Relaxed point defects in GaZr4N3 (P63/mmc)

Each is one defect in a periodic cell, named by the atoms that it adds and removes. Nearby atoms may have rearranged, and its site needn't be the most stable one. Unless it was free, the lattice is the bulk crystal's, which may come from another functional.

One interstitial H atom (Ga8HN24Zr32), relaxed in r2SCAN with the lattice free:
65
Lattice="3.2463 5.6228 0 3.2463 -5.6228 0 0 0 -24.6906" pbc="T T T"
Zr 3.232 -3.726 -23.342
Zr 1.625 -0.943 -23.342
Zr 4.871 -0.924 -23.338
Zr 3.264 1.896 -23.342
N 1.625 0.95 -22.166
N 3.288 -1.838 -22.044
N 4.871 0.904 -22.044
N 3.208 3.785 -22.044
Zr 1.625 -2.798 -20.848
Zr 0.026 0.027 -20.728
Zr 3.224 0.027 -20.728
Zr 1.625 2.797 -20.728
H 1.625 0.95 -19.769
Ga 3.09 -3.644 -18.489
Ga 1.625 -1.107 -18.489
Ga 4.871 -0.924 -18.519
Ga 3.407 1.979 -18.489
Zr 3.251 -5.608 -16.293
Zr 4.871 -2.802 -16.293
Zr 3.245 0.015 -16.293
Zr 1.625 -2.798 -16.182
N 3.265 -1.851 -14.97
N 4.871 0.931 -14.97
N 1.625 0.95 -14.988
N 3.231 3.771 -14.97
Zr 3.254 -3.739 -13.701
Zr 1.625 -0.918 -13.701
Zr 4.871 -0.924 -13.703
Zr 3.243 1.884 -13.701
N 3.247 -5.61 -12.339
N 1.625 -2.798 -12.338
N 4.871 -2.797 -12.339
N 3.249 0.012 -12.339
Zr 3.246 -1.862 -10.971
Zr 1.625 0.95 -10.975
Zr 4.871 0.952 -10.971
Zr 3.25 3.761 -10.971
N 3.247 -3.735 -9.698
N 1.625 -0.926 -9.698
N 4.871 -0.924 -9.7
N 3.25 1.888 -9.698
Zr 3.249 -5.609 -8.412
Zr 1.625 -2.798 -8.411
Zr 4.871 -2.8 -8.412
Zr 3.247 0.014 -8.412
Ga 3.246 -1.862 -6.174
Ga 1.625 0.95 -6.172
Ga 4.871 0.952 -6.174
Ga 3.25 3.76 -6.174
Zr 3.249 -5.609 -3.94
Zr 1.625 -2.798 -3.944
Zr 4.871 -2.799 -3.94
Zr 3.247 0.013 -3.94
N 3.254 -3.739 -2.653
N 1.625 -0.917 -2.653
N 3.242 1.884 -2.653
N 4.871 -0.924 -2.644
Zr 3.243 -1.864 -1.38
Zr 1.625 0.95 -1.358
Zr 4.871 0.956 -1.38
Zr 3.253 3.759 -1.38
N 3.249 -5.609 -0.018
N 1.625 -2.798 -0.017
N 4.871 -2.8 -0.018
N 3.247 0.014 -0.018
